Relaxed structures from a DFT study of O on C's site at the Si core of the basal 90° Shockley partial in SiC (P63mc)

They can include metastable forms and reference structures, such as a clean host or a free molecule. Learned potentials proposed many of the starting structures, and made any amorphous part.

The defect in the dipole's cell (C447OSi448, charge +1, net moment 1 μB), relaxed in r2SCAN:
896
Lattice="19.5527 -20.1928 -1.5565 17.7566 20.1928 1.5522 0 0 12.3107" pbc="T T T"
Si 8.972 -2.386 -0.185
C 8.887 -5.504 -0.062
C 17.587 -17.958 -0.011
Si 19.38 -17.338 -0.008
C 19.461 -15.446 -0.009
Si 15.959 -14.773 -0.008
Si 21.249 -14.824 -0.012
C 15.979 -12.89 -0.01
C 21.286 -12.922 -0.014
Si 14.212 -12.264 -0.01
Si 19.516 -12.286 -0.012
Si 24.854 -12.316 -0.023
C 14.206 -10.394 -0.011
C 19.52 -10.396 -0.012
C 24.862 -10.405 -0.019
Si 12.429 -9.785 -0.012
Si 17.742 -9.762 -0.011
Si 23.078 -9.767 -0.015
Si 28.432 -9.767 -0.021
C 12.409 -7.913 -0.018
C 17.716 -7.871 -0.011
C 23.062 -7.861 -0.014
C 28.437 -7.836 -0.018
Si 8.88 -7.352 -0.034
Si 14.168 -7.279 -0.011
Si 19.484 -7.243 -0.011
Si 24.84 -7.227 -0.017
Si 30.225 -7.202 -0.02
C 14.126 -5.403 -0.009
C 19.429 -5.353 -0.01
C 24.798 -5.325 -0.017
C 30.242 -5.27 -0.022
Si 10.641 -4.886 -0.019
Si 5.406 -4.814 -0.021
Si 15.87 -4.746 -0.007
Si 21.191 -4.714 -0.014
Si 26.58 -4.697 -0.019
Si 32.066 -4.677 -0.014
C 10.65 -3.055 -0.009
C 5.487 -2.927 -0.019
C 15.771 -2.856 0
C 21.079 -2.817 -0.017
C 26.48 -2.803 -0.016
C 32.13 -2.762 -0.014
Si 13.986 -2.252 0.003
Si 3.788 -2.239 0.011
Si 19.26 -2.201 -0.008
Si 24.612 -2.153 -0.013
Si 30.335 -2.084 -0.029
C 13.785 -0.365 0.027
C 19.06 -0.315 -0.003
C 36.008 -0.3 -0.003
C 4.054 -0.347 0.072
Si 5.933 0.242 0.123
Si 11.991 0.23 0.071
Si 27.236 0.41 0.438
Si 9.406 0.204 1.202
C 8.069 -3.028 1.363
C 8.97 2.095 1.412
C 20.236 -17.979 1.535
C 22.124 -15.467 1.529
C 16.817 -15.422 1.53
Si 23.924 -14.854 1.521
Si 18.595 -14.802 1.529
C 13.332 -12.866 1.532
C 18.628 -12.908 1.527
C 23.955 -12.942 1.519
Si 16.863 -12.271 1.529
Si 22.18 -12.299 1.525
C 11.549 -10.405 1.529
C 16.861 -10.392 1.528
C 22.188 -10.4 1.525
C 27.538 -10.412 1.517
Si 9.771 -9.805 1.526
Si 15.085 -9.77 1.529
Si 20.406 -9.765 1.527
Si 25.757 -9.765 1.52
C 9.762 -7.942 1.513
C 15.06 -7.889 1.526
C 20.384 -7.866 1.528
C 25.754 -7.842 1.523
Si 11.527 -7.322 1.527
Si 16.821 -7.254 1.529
Si 22.158 -7.236 1.525
Si 27.54 -7.203 1.524
C 6.254 -5.457 1.516
C 11.506 -5.462 1.53
C 16.768 -5.37 1.531
C 22.107 -5.34 1.526
C 27.532 -5.275 1.526
Si 8.026 -4.877 1.458
Si 13.238 -4.784 1.53
Si 18.521 -4.727 1.53
Si 23.876 -4.697 1.524
Si 29.349 -4.637 1.522
C 2.884 -2.872 1.541
C 13.165 -2.894 1.541
C 18.409 -2.834 1.532
C 23.762 -2.798 1.524
C 29.363 -2.685 1.519
Si 6.37 -2.359 1.526
Si 11.393 -2.31 1.526
Si 27.472 -2.252 1.47
Si 16.606 -2.216 1.54
Si 21.926 -2.185 1.528
Si 33.104 -2.163 1.524
C 21.699 -0.3 1.529
C 33.355 -0.268 1.506
Si 19.896 0.326 1.538
Si 35.167 0.345 1.527
Si 25.116 0.488 1.454
C 14.386 2.179 1.55
C 19.733 2.217 1.543
Si 5.186 2.795 1.544
Si 10.755 2.757 1.514
Si 16.157 2.822 1.546
Si 21.476 2.861 1.542
C 5.252 4.695 1.534
C 10.691 4.66 1.529
C 16.071 4.713 1.542
C 21.403 4.744 1.548
C 31.943 4.814 1.549
Si 7.059 5.305 1.507
Si 12.472 5.316 1.538
Si 17.841 5.355 1.543
C 7.079 7.227 1.524
C 12.445 7.228 1.539
C 17.8 7.25 1.544
C 28.429 7.326 1.547
Si 10.656 7.853 1.535
Si 16.014 7.871 1.542
Si 21.344 7.884 1.546
C 10.657 9.773 1.538
C 16.006 9.767 1.542
C 21.329 9.762 1.544
C 26.644 9.776 1.541
Si 14.228 10.405 1.541
Si 19.558 10.395 1.543
Si 24.866 10.382 1.542
C 24.864 12.249 1.536
C 14.247 12.314 1.543
C 19.57 12.286 1.544
Si 16.037 12.932 1.544
Si 21.346 12.897 1.542
C 16.089 14.828 1.547
C 21.386 14.779 1.543
Si 17.887 15.451 1.549
C 11.155 -0.42 1.592
C 1.343 -0.317 1.552
C 16.394 -0.33 1.558
Si 3.153 0.302 1.568
Si 14.571 0.286 1.582
Si 30.055 0.543 1.56
C 3.356 2.193 1.551
C 24.946 2.348 1.56
C 30.14 2.374 1.572
Si 31.907 2.947 1.551
Si 26.689 2.972 1.608
C 26.679 4.829 1.577
Si 23.152 5.397 1.554
Si 28.433 5.466 1.553
C 23.122 7.276 1.55
Si 26.653 7.917 1.551
C 17.997 17.348 1.556
Si 16.25 17.998 1.552
C 6.744 -0.524 1.758
O 28.387 0.189 1.883
C 8.276 -0.527 2.471
Si 8.806 -2.358 2.906
Si 8.88 -7.339 3.047
C 8.875 -5.48 3.021
Si 10.614 -4.83 3.05
Si 24.646 -2.137 3.042
C 24.395 -0.255 3.017
C 30.818 -0.215 3.03
Si 7.945 2.718 2.971
C 7.957 4.641 3.025
C 17.584 -17.959 3.071
Si 19.377 -17.338 3.072
C 19.458 -15.446 3.069
Si 15.963 -14.769 3.071
Si 21.247 -14.823 3.067
C 15.982 -12.888 3.069
C 21.284 -12.922 3.064
Si 14.214 -12.265 3.073
Si 19.514 -12.286 3.067
Si 24.856 -12.317 3.056
C 14.208 -10.396 3.069
C 19.519 -10.396 3.067
C 24.865 -10.404 3.06
Si 12.432 -9.789 3.067
Si 17.741 -9.763 3.068
Si 23.081 -9.763 3.063
Si 28.431 -9.764 3.059
C 12.416 -7.923 3.061
C 17.716 -7.872 3.068
C 23.069 -7.852 3.064
C 28.436 -7.831 3.064
Si 14.17 -7.28 3.064
Si 19.483 -7.243 3.067
Si 24.849 -7.214 3.062
Si 30.226 -7.2 3.064
C 14.129 -5.404 3.064
C 19.428 -5.354 3.069
C 24.816 -5.302 3.061
C 30.243 -5.268 3.067
Si 5.406 -4.819 3.065
Si 15.87 -4.744 3.07
Si 21.19 -4.714 3.066
Si 32.074 -4.685 3.066
Si 26.598 -4.648 3.063
C 5.493 -2.942 3.073
C 10.572 -2.936 3.056
C 15.768 -2.851 3.077
C 21.074 -2.821 3.067
C 32.15 -2.783 3.067
C 26.531 -2.697 3.053
Si 3.783 -2.249 3.081
Si 13.977 -2.246 3.085
Si 19.257 -2.201 3.072
Si 30.376 -2.087 3.061
C 3.972 -0.351 3.11
C 13.7 -0.364 3.14
C 19.049 -0.316 3.072
C 35.999 -0.298 3.077
Si 5.766 0.239 3.146
Si 0.507 0.323 3.094
Si 17.248 0.311 3.085
Si 22.545 0.354 3.052
Si 32.584 0.381 3.063
C 6.071 2.13 3.067
C 11.665 2.121 3.086
C 17.075 2.204 3.082
C 22.365 2.241 3.083
C 32.729 2.274 3.084
Si 2.493 2.83 3.093
Si 13.456 2.783 3.089
Si 18.829 2.842 3.08
Si 24.084 2.918 3.102
Si 34.505 2.883 3.082
Si 29.312 3.049 3.114
C 13.38 4.682 3.08
C 18.746 4.729 3.082
C 24.041 4.789 3.101
C 29.314 4.881 3.094
Si 9.761 5.278 3.063
Si 15.16 5.336 3.082
Si 20.504 5.371 3.084
Si 25.789 5.441 3.109
Si 31.087 5.461 3.089
C 9.759 7.208 3.072
C 15.123 7.24 3.081
C 20.466 7.259 3.084
C 25.774 7.306 3.093
Si 7.979 7.859 3.066
Si 13.334 7.862 3.08
Si 18.684 7.877 3.082
Si 23.996 7.901 3.088
Si 29.313 7.928 3.086
C 13.33 9.771 3.08
C 18.672 9.765 3.082
C 23.984 9.766 3.082
Si 11.551 10.421 3.077
Si 16.898 10.4 3.081
Si 22.211 10.388 3.082
C 16.916 12.299 3.082
C 22.215 12.268 3.081
C 11.562 12.35 3.079
Si 18.698 12.918 3.083
Si 23.988 12.867 3.074
Si 13.361 12.957 3.079
C 18.749 14.808 3.086
C 13.4 14.863 3.08
Si 20.536 15.426 3.084
Si 15.214 15.472 3.084
C 15.314 17.373 3.087
Si 18.908 17.98 3.095
Si 11.821 0.221 3.187
C 27.554 2.416 3.179
Si 27.952 0.68 3.578
Si 8.339 0.213 4.293
C 8.055 -3.007 4.496
Si 30.025 0.573 4.522
C 8.798 2.081 4.502
C 20.235 -17.978 4.609
C 22.123 -15.465 4.604
C 16.812 -15.429 4.61
Si 23.923 -14.852 4.596
Si 18.592 -14.806 4.609
C 13.326 -12.881 4.61
C 18.626 -12.911 4.607
C 23.954 -12.941 4.595
Si 16.861 -12.275 4.609
Si 22.18 -12.298 4.601
C 11.55 -10.405 4.607
C 16.86 -10.393 4.608
C 22.189 -10.397 4.603
C 27.538 -10.411 4.594
Si 9.772 -9.806 4.602
Si 15.085 -9.768 4.607
Si 20.407 -9.762 4.605
Si 25.758 -9.76 4.598
C 9.763 -7.944 4.586
C 15.059 -7.887 4.606
C 20.388 -7.862 4.605
C 25.756 -7.834 4.601
Si 11.525 -7.32 4.591
Si 16.82 -7.253 4.607
Si 22.163 -7.229 4.604
Si 27.539 -7.185 4.604
C 6.254 -5.463 4.598
C 11.504 -5.456 4.583
C 16.767 -5.369 4.609
C 22.117 -5.331 4.604
C 27.526 -5.243 4.61
Si 8.018 -4.868 4.557
Si 13.244 -4.795 4.604
Si 18.52 -4.726 4.608
Si 23.89 -4.68 4.602
Si 29.33 -4.602 4.6
C 2.887 -2.866 4.621
C 13.179 -2.916 4.613
C 18.408 -2.834 4.612
C 23.794 -2.778 4.596
C 29.325 -2.615 4.596
Si 11.412 -2.363 4.626
Si 6.374 -2.3 4.609
Si 16.608 -2.216 4.616
Si 21.937 -2.179 4.602
Si 33.117 -2.168 4.605
Si 27.382 -2.07 4.639
C 1.358 -0.317 4.642
C 16.408 -0.33 4.624
C 21.692 -0.298 4.583
C 33.362 -0.274 4.613
Si 14.596 0.288 4.641
Si 19.89 0.326 4.603
Si 35.167 0.343 4.621
Si 25.114 0.386 4.599
C 3.371 2.187 4.635
C 14.401 2.181 4.623
C 19.726 2.218 4.617
C 24.971 2.282 4.636
C 30.169 2.419 4.638
Si 10.686 2.684 4.598
Si 5.206 2.78 4.628
Si 16.165 2.825 4.621
Si 21.468 2.863 4.619
Si 31.919 2.96 4.629
C 10.658 4.62 4.609
C 5.259 4.685 4.615
C 16.076 4.715 4.62
C 21.4 4.747 4.623
C 31.953 4.826 4.625
Si 7.066 5.292 4.586
Si 12.455 5.296 4.615
Si 17.844 5.356 4.621
Si 23.146 5.411 4.63
Si 28.432 5.465 4.643
C 7.081 7.22 4.601
C 12.437 7.217 4.616
C 17.801 7.251 4.621
C 23.119 7.284 4.627
C 28.429 7.326 4.629
Si 10.654 7.854 4.612
Si 16.015 7.871 4.619
Si 21.342 7.887 4.624
Si 26.652 7.917 4.631
C 10.656 9.775 4.614
C 16.006 9.768 4.619
C 21.328 9.764 4.621
C 26.642 9.775 4.619
Si 14.228 10.408 4.617
Si 19.557 10.395 4.621
Si 24.867 10.384 4.619
C 14.246 12.317 4.617
C 19.569 12.286 4.621
C 24.865 12.254 4.613
Si 16.037 12.933 4.62
Si 21.344 12.897 4.62
C 16.088 14.829 4.622
C 21.385 14.778 4.621
Si 17.888 15.452 4.625
C 17.997 17.351 4.631
Si 16.247 17.998 4.628
C 6.593 -0.404 4.688
Si 3.181 0.297 4.667
Si 26.669 3 4.697
C 26.668 4.847 4.66
C 11.025 -0.533 4.837
C 26.901 -0.232 4.758
C 9.482 -0.555 5.513
Si 8.972 -2.386 5.971
C 17.586 -17.962 6.146
Si 19.379 -17.34 6.149
C 19.46 -15.448 6.147
Si 15.946 -14.788 6.147
Si 21.249 -14.824 6.144
C 15.973 -12.9 6.146
C 21.285 -12.922 6.141
Si 14.209 -12.267 6.147
Si 19.515 -12.287 6.144
Si 24.854 -12.314 6.133
C 14.205 -10.396 6.145
C 19.52 -10.395 6.143
C 24.864 -10.402 6.137
Si 12.429 -9.785 6.145
Si 17.742 -9.762 6.145
Si 23.082 -9.76 6.14
Si 28.432 -9.765 6.133
C 12.409 -7.913 6.138
C 17.717 -7.871 6.145
C 23.072 -7.848 6.142
C 28.438 -7.833 6.136
Si 8.88 -7.353 6.122
Si 14.168 -7.279 6.144
Si 19.485 -7.242 6.145
Si 24.853 -7.205 6.141
Si 30.23 -7.205 6.13
C 8.886 -5.504 6.093
C 14.126 -5.403 6.147
C 19.43 -5.352 6.146
C 24.824 -5.29 6.143
C 30.253 -5.283 6.124
Si 10.641 -4.886 6.137
Si 5.406 -4.814 6.135
Si 15.87 -4.746 6.148
Si 21.193 -4.711 6.143
Si 32.076 -4.686 6.138
C 10.65 -3.055 6.147
C 5.487 -2.927 6.137
C 21.08 -2.814 6.143
C 32.156 -2.778 6.135
Si 19.26 -2.199 6.149
Si 30.373 -2.105 6.125
C 24.24 -0.268 6.102
C 30.66 -0.211 6.099
Si 22.491 0.346 6.13
Si 32.515 0.381 6.138
C 11.692 2.122 6.141
Si 7.956 2.721 6.09
C 7.961 4.644 6.124
Si 9.762 5.282 6.143
C 9.76 7.211 6.149
Si 7.979 7.86 6.143
Si 26.61 -4.622 6.17
C 15.771 -2.855 6.155
C 26.561 -2.681 6.214
Si 13.986 -2.252 6.158
Si 3.787 -2.239 6.166
Si 24.635 -2.125 6.157
C 13.786 -0.365 6.183
C 4.053 -0.347 6.227
C 19.059 -0.313 6.155
C 36.01 -0.301 6.153
Si 11.991 0.23 6.226
Si 0.502 0.324 6.169
Si 17.242 0.312 6.167
C 6.101 2.139 6.183
C 17.073 2.204 6.163
C 22.354 2.241 6.154
C 32.712 2.265 6.164
C 27.528 2.356 6.231
Si 2.49 2.833 6.168
Si 13.468 2.795 6.153
Si 18.83 2.84 6.16
Si 24.071 2.931 6.16
Si 34.495 2.876 6.164
Si 29.28 2.965 6.19
C 13.385 4.689 6.155
C 18.746 4.727 6.161
C 24.035 4.798 6.164
C 29.3 4.831 6.176
Si 15.163 5.339 6.157
Si 20.505 5.37 6.164
Si 25.784 5.449 6.192
Si 31.072 5.438 6.166
C 15.125 7.242 6.157
C 20.467 7.259 6.163
C 25.772 7.311 6.174
Si 13.335 7.861 6.154
Si 18.685 7.877 6.161
Si 23.995 7.902 6.167
Si 29.313 7.929 6.165
C 13.332 9.769 6.154
C 18.672 9.765 6.16
C 23.983 9.768 6.159
Si 11.553 10.417 6.152
Si 16.898 10.4 6.159
Si 22.21 10.389 6.16
C 11.568 12.34 6.152
C 16.915 12.3 6.159
C 22.215 12.268 6.158
Si 18.697 12.918 6.16
Si 23.989 12.865 6.154
Si 13.364 12.953 6.157
C 18.749 14.809 6.163
C 13.406 14.857 6.158
Si 20.536 15.429 6.163
Si 15.218 15.469 6.161
C 15.322 17.369 6.165
Si 18.91 17.98 6.174
Si 5.933 0.242 6.278
Si 27.178 0.54 6.522
Si 9.406 0.204 7.357
C 8.069 -3.029 7.518
Si 8.026 -4.877 7.613
Si 25.085 0.526 7.556
C 8.97 2.095 7.568
C 20.236 -17.98 7.69
C 22.124 -15.467 7.684
C 16.811 -15.428 7.685
Si 23.924 -14.854 7.676
Si 18.591 -14.805 7.683
C 13.328 -12.877 7.686
C 18.625 -12.91 7.682
C 23.955 -12.942 7.674
Si 16.86 -12.276 7.683
Si 22.18 -12.298 7.679
C 11.549 -10.408 7.685
C 16.86 -10.394 7.682
C 22.19 -10.397 7.679
C 27.539 -10.412 7.671
Si 9.772 -9.806 7.682
Si 15.084 -9.771 7.684
Si 20.407 -9.763 7.682
Si 25.759 -9.761 7.675
C 9.763 -7.942 7.668
C 15.06 -7.89 7.682
C 20.387 -7.863 7.683
C 25.758 -7.837 7.677
Si 11.527 -7.322 7.683
Si 16.82 -7.254 7.684
Si 22.162 -7.23 7.681
Si 27.544 -7.195 7.678
C 6.253 -5.458 7.672
C 11.505 -5.462 7.685
C 16.767 -5.369 7.686
C 22.113 -5.334 7.682
C 27.551 -5.272 7.683
Si 13.238 -4.784 7.685
Si 18.52 -4.726 7.685
Si 23.884 -4.684 7.68
Si 29.378 -4.657 7.678
C 2.884 -2.872 7.697
C 13.165 -2.894 7.697
C 18.408 -2.833 7.688
C 23.772 -2.787 7.681
C 29.449 -2.757 7.679
Si 6.37 -2.359 7.682
Si 11.393 -2.31 7.681
Si 16.606 -2.216 7.696
Si 21.933 -2.18 7.684
Si 33.114 -2.17 7.682
Si 27.656 -2.098 7.739
C 11.155 -0.42 7.748
C 1.343 -0.317 7.708
C 16.395 -0.33 7.715
C 21.702 -0.296 7.689
C 33.364 -0.277 7.665
Si 3.153 0.301 7.724
Si 14.571 0.286 7.739
Si 19.898 0.327 7.698
Si 35.167 0.341 7.685
Si 29.932 0.403 7.692
C 3.356 2.193 7.707
C 14.386 2.179 7.705
C 19.733 2.218 7.699
C 30.092 2.294 7.722
C 24.923 2.376 7.71
Si 5.186 2.795 7.699
Si 10.755 2.757 7.67
Si 16.158 2.822 7.702
Si 21.476 2.862 7.699
Si 31.868 2.904 7.706
C 5.252 4.695 7.69
C 10.691 4.66 7.684
C 16.072 4.713 7.698
C 21.403 4.745 7.704
C 26.673 4.843 7.736
C 31.927 4.786 7.703
Si 7.059 5.305 7.662
Si 12.472 5.316 7.694
Si 17.842 5.355 7.699
Si 23.152 5.4 7.713
Si 28.431 5.466 7.711
C 7.079 7.228 7.679
C 12.445 7.229 7.694
C 17.8 7.25 7.699
C 23.122 7.278 7.707
C 28.429 7.326 7.703
Si 10.656 7.854 7.69
Si 16.014 7.871 7.698
Si 21.344 7.885 7.703
Si 26.652 7.917 7.71
C 10.658 9.775 7.692
C 16.006 9.767 7.697
C 21.329 9.762 7.699
C 26.643 9.776 7.698
Si 14.228 10.405 7.695
Si 19.557 10.395 7.699
Si 24.866 10.382 7.698
C 24.864 12.249 7.692
C 14.246 12.314 7.696
C 19.569 12.286 7.699
Si 16.037 12.931 7.698
Si 21.345 12.897 7.698
C 16.089 14.827 7.701
C 21.385 14.779 7.698
Si 17.887 15.45 7.703
C 17.998 17.347 7.709
Si 16.251 17.997 7.706
Si 26.671 2.99 7.768
C 6.744 -0.524 7.913
C 28.159 -0.241 7.888
C 8.276 -0.527 8.626
Si 8.806 -2.358 9.061
Si 7.945 2.718 9.126
C 17.58 -17.96 9.224
Si 19.374 -17.339 9.226
C 19.457 -15.447 9.223
Si 15.958 -14.773 9.224
Si 21.246 -14.823 9.22
C 15.98 -12.891 9.224
C 21.284 -12.922 9.218
Si 14.212 -12.269 9.225
Si 19.514 -12.287 9.22
Si 24.856 -12.317 9.21
C 14.207 -10.399 9.224
C 19.519 -10.396 9.22
C 24.865 -10.405 9.213
Si 12.432 -9.79 9.222
Si 17.741 -9.763 9.221
Si 23.082 -9.763 9.218
Si 28.432 -9.768 9.212
C 12.416 -7.924 9.216
C 17.716 -7.872 9.222
C 23.071 -7.851 9.219
C 28.44 -7.84 9.216
Si 8.88 -7.34 9.202
Si 14.17 -7.28 9.219
Si 19.484 -7.243 9.221
Si 24.852 -7.211 9.216
Si 30.23 -7.208 9.223
C 8.875 -5.48 9.176
C 14.129 -5.404 9.22
C 19.428 -5.354 9.223
C 24.824 -5.299 9.214
C 30.255 -5.287 9.231
Si 5.406 -4.819 9.221
Si 10.614 -4.83 9.205
Si 15.869 -4.744 9.225
Si 21.19 -4.713 9.22
Si 32.081 -4.695 9.225
Si 26.612 -4.637 9.209
C 5.493 -2.942 9.228
C 10.572 -2.936 9.212
C 15.767 -2.852 9.232
C 21.072 -2.82 9.22
C 32.172 -2.797 9.232
C 26.565 -2.703 9.199
Si 3.782 -2.249 9.236
Si 13.976 -2.246 9.24
Si 19.258 -2.201 9.227
Si 24.677 -2.133 9.188
Si 30.404 -2.11 9.221
C 19.055 -0.316 9.231
C 35.997 -0.3 9.236
C 24.434 -0.247 9.162
C 30.82 -0.245 9.184
Si 17.25 0.312 9.242
Si 22.566 0.356 9.208
Si 32.565 0.369 9.212
C 6.071 2.13 9.222
C 11.665 2.121 9.241
C 17.076 2.204 9.238
C 22.367 2.24 9.241
C 32.717 2.261 9.237
Si 2.493 2.83 9.249
Si 13.456 2.783 9.245
Si 18.831 2.842 9.237
Si 34.494 2.877 9.235
C 7.957 4.641 9.18
C 13.38 4.682 9.235
C 18.746 4.728 9.238
C 29.306 4.855 9.244
Si 9.761 5.278 9.218
Si 15.16 5.336 9.237
Si 20.505 5.37 9.242
Si 31.076 5.445 9.241
C 9.76 7.209 9.227
C 15.124 7.24 9.236
C 20.466 7.259 9.241
Si 7.979 7.859 9.221
Si 13.334 7.862 9.235
Si 18.685 7.877 9.238
Si 23.997 7.898 9.246
Si 29.313 7.924 9.242
C 13.331 9.77 9.235
C 18.672 9.765 9.237
C 23.984 9.765 9.238
Si 11.552 10.419 9.232
Si 16.898 10.4 9.237
Si 22.211 10.388 9.238
C 11.564 12.346 9.233
C 16.914 12.3 9.238
C 22.215 12.268 9.236
Si 18.697 12.918 9.239
Si 23.988 12.867 9.23
Si 13.363 12.953 9.234
C 18.748 14.808 9.241
C 13.404 14.856 9.236
Si 20.535 15.426 9.24
Si 15.217 15.469 9.24
C 15.321 17.369 9.243
C 3.972 -0.351 9.266
C 13.7 -0.364 9.295
Si 5.766 0.239 9.302
Si 11.821 0.221 9.342
Si 0.505 0.322 9.252
C 27.537 2.369 9.312
Si 24.084 2.921 9.264
Si 29.284 3.006 9.254
C 24.04 4.791 9.263
Si 25.792 5.434 9.275
C 25.775 7.302 9.254
Si 18.907 17.979 9.25
Si 27.881 0.557 9.601
Si 8.339 0.213 10.448
Si 29.968 0.561 10.628
C 23.954 -12.941 10.749
C 27.538 -10.414 10.749
C 9.764 -7.945 10.741
Si 11.526 -7.32 10.746
C 11.504 -5.456 10.738
Si 8.018 -4.868 10.712
Si 23.886 -4.687 10.749
C 8.055 -3.007 10.651
C 23.788 -2.781 10.735
Si 21.939 -2.182 10.75
C 21.715 -0.299 10.743
C 8.798 2.081 10.657
Si 7.067 5.292 10.741
C 20.234 -17.977 10.764
C 22.123 -15.465 10.758
C 16.813 -15.426 10.764
Si 23.923 -14.852 10.751
Si 18.593 -14.804 10.762
C 13.326 -12.881 10.765
C 18.627 -12.91 10.761
Si 16.863 -12.272 10.762
Si 22.18 -12.299 10.755
C 11.55 -10.407 10.761
C 16.86 -10.392 10.761
C 22.188 -10.4 10.756
Si 9.772 -9.806 10.756
Si 15.085 -9.768 10.761
Si 20.407 -9.764 10.759
Si 25.758 -9.765 10.752
C 15.059 -7.887 10.76
C 20.386 -7.864 10.759
C 25.755 -7.842 10.755
Si 16.82 -7.254 10.761
Si 22.161 -7.233 10.758
Si 27.541 -7.2 10.751
C 6.254 -5.464 10.753
C 16.767 -5.37 10.763
C 22.113 -5.335 10.757
C 27.529 -5.273 10.753
Si 13.244 -4.795 10.759
Si 18.52 -4.727 10.763
Si 29.328 -4.612 10.753
C 2.887 -2.866 10.777
C 13.179 -2.916 10.768
C 18.407 -2.835 10.766
C 29.319 -2.63 10.752
Si 11.412 -2.363 10.782
Si 6.374 -2.3 10.764
Si 16.607 -2.216 10.771
Si 33.113 -2.168 10.766
Si 27.367 -2.104 10.792
C 6.593 -0.404 10.843
C 1.358 -0.317 10.798
C 16.408 -0.331 10.779
C 33.349 -0.274 10.772
Si 3.181 0.297 10.823
Si 14.596 0.288 10.796
Si 19.902 0.326 10.761
Si 35.16 0.343 10.778
Si 25.145 0.377 10.767
C 3.371 2.187 10.79
C 14.401 2.181 10.778
C 19.731 2.217 10.775
C 24.977 2.27 10.796
C 30.153 2.402 10.781
Si 10.686 2.684 10.753
Si 5.206 2.78 10.783
Si 16.165 2.825 10.777
Si 21.473 2.86 10.778
Si 31.904 2.951 10.775
C 10.658 4.62 10.764
C 5.259 4.685 10.769
C 16.076 4.715 10.775
C 21.401 4.744 10.781
C 26.677 4.811 10.821
C 31.948 4.818 10.778
Si 12.455 5.296 10.77
Si 17.843 5.356 10.777
Si 23.148 5.407 10.79
Si 28.432 5.451 10.793
C 7.082 7.22 10.756
C 12.438 7.217 10.771
C 17.801 7.251 10.777
C 23.119 7.282 10.785
C 28.429 7.316 10.783
Si 10.655 7.854 10.767
Si 16.015 7.871 10.775
Si 21.342 7.886 10.78
Si 26.654 7.914 10.787
C 10.658 9.773 10.77
C 16.006 9.768 10.775
C 21.328 9.763 10.777
C 26.644 9.772 10.775
Si 14.228 10.407 10.774
Si 19.557 10.395 10.777
Si 24.868 10.383 10.775
C 14.246 12.317 10.775
C 19.568 12.286 10.777
C 24.865 12.253 10.768
Si 16.037 12.932 10.777
Si 21.344 12.896 10.776
C 16.088 14.829 10.78
C 21.385 14.777 10.777
Si 17.887 15.452 10.781
C 17.996 17.351 10.789
Si 16.247 17.997 10.786
Si 26.692 2.943 10.853
C 11.024 -0.533 10.992
C 26.92 -0.269 10.964
C 9.482 -0.555 11.668
Si 7.956 2.721 12.245
C 24.283 -0.276 12.28
C 30.59 -0.183 12.267
Si 0.501 0.324 12.324
Si 17.243 0.311 12.321
Si 22.514 0.344 12.294
Si 32.505 0.394 12.287
C 6.101 2.139 12.339
C 11.692 2.122 12.297
C 17.073 2.204 12.318
C 22.363 2.237 12.314
C 32.71 2.275 12.315
Si 2.49 2.833 12.323
Si 13.468 2.795 12.308
Si 18.83 2.839 12.315
Si 24.085 2.916 12.319
Si 34.497 2.879 12.315
Si 29.286 2.959 12.334
C 7.961 4.644 12.279
C 13.385 4.689 12.31
C 18.746 4.727 12.316
C 24.04 4.787 12.323
C 29.3 4.825 12.33
Si 9.762 5.281 12.298
Si 15.162 5.339 12.312
Si 20.505 5.37 12.319
Si 25.791 5.434 12.344
Si 31.073 5.438 12.318
C 9.761 7.21 12.305
C 15.125 7.242 12.313
C 20.466 7.258 12.318
C 25.774 7.301 12.328
Si 7.979 7.859 12.298
Si 13.335 7.861 12.309
Si 18.684 7.877 12.316
Si 23.997 7.899 12.322
Si 29.313 7.926 12.318
C 13.332 9.769 12.311
C 18.672 9.764 12.315
C 23.984 9.765 12.315
Si 11.553 10.416 12.311
Si 16.898 10.4 12.315
Si 22.211 10.387 12.315
C 11.568 12.339 12.315
C 16.915 12.3 12.316
C 22.215 12.267 12.313
Si 18.697 12.918 12.316
Si 23.989 12.864 12.309
Si 13.364 12.953 12.317
C 18.748 14.809 12.319
C 13.406 14.857 12.322
Si 20.536 15.429 12.318
Si 15.217 15.47 12.32
C 15.321 17.37 12.327
Si 18.91 17.98 12.331
C 27.554 2.273 12.411
